Computed properties of Rb2BaCd2O4 (C2/m)

This crystal was derived from Cs2BaCd2O4 (C2/m; itself a constructed crystal) by replacing Cs by Rb.

Method
The geometry is from HSE06 (our DFT code, 420 eV cutoff) under symmetry constraints. Single-point runs followed with r2SCAN+rVV10 (VASP). Values from r2SCAN (our DFT code) and the machine-learned potential MACE-MPA-0+D3(BJ) follow a separate relaxation.

Computing times, on virtual CPUs of a shared AMD EPYC server
Method | k-points | One run
HSE06 (our DFT code) | 4×4×4 | 1.7 min on 2 CPUs
r2SCAN (our DFT code) | 6×6×6 | 1.7 min on 1 CPU
r2SCAN+rVV10 (VASP) | 6×6×6 | not given
MS1 (VASP) | 6×6×6 | not given
DD-RSH-CAM (our DFT code) | 4×4×4 | 1.8 min on 2 CPUs
MACE-MPA-0+D3(BJ) | n/a | under 1 s on 1 CPU
One run is the wall time to compute the 9-atom cell from scratch, at fixed geometry with those k-points, plus any analysis of its bands, orbitals and charges, which differs between methods. One run of DD-RSH-CAM (our DFT code) leaves out the run for its permittivity. Semilocal runs correct the energies, forces and stresses of HSE06 (our DFT code) for a coarse k-mesh, and a single run's time leaves them out.

The HSE06 k-mesh is coarse, which can put its gap about 0.05 eV off.

Structure
The crystal is monoclinic, C2/m (No. 12), with a = 13.187 Å, b = 3.910 Å, c = 9.577 Å, β = 128.9°. Its sites are O 4i (0.2226, 0, 0.342), 4i (0.4412, 0, 0.133); Cd 4i (0.3665, 0, 0.628); Rb 4i (0.1746, 0, 0.782); Ba 2a (0, 0, 0). Rb has 5 O at 2.90 to 3.02 Å; Ba has 6 O at 2.70 Å; Cd has 4 O at 2.10 to 2.39 Å.

Properties
Property | Method and value
Band gap (eV) | HSE06 gives 2.67, r2SCAN gives 1.75, r2SCAN+rVV10 gives 1.67
Formation energy (eV/atom) | HSE06 gives −1.420, r2SCAN gives −1.601, MACE-MPA-0+D3(BJ) gives −1.598
Volume per atom (Å³) | HSE06 gives 21.36, r2SCAN gives 21.18, MACE-MPA-0+D3(BJ) gives 21.56
Bulk modulus (GPa) | MACE-MPA-0+D3(BJ) gives 42
Harmonic-mean electron mass (m_e) | r2SCAN gives 0.441
Shear modulus (GPa) | MACE-MPA-0+D3(BJ) gives 20
Debye temperature from elasticity (K) | MACE-MPA-0+D3(BJ) gives 236

In HSE06 the gap is indirect. The hybrid DD-RSH-CAM in our DFT code disagrees on the band gap, giving 4.15 eV.

Stability
At 0 K, HSE06 finds no imaginary vibration at the zone centre.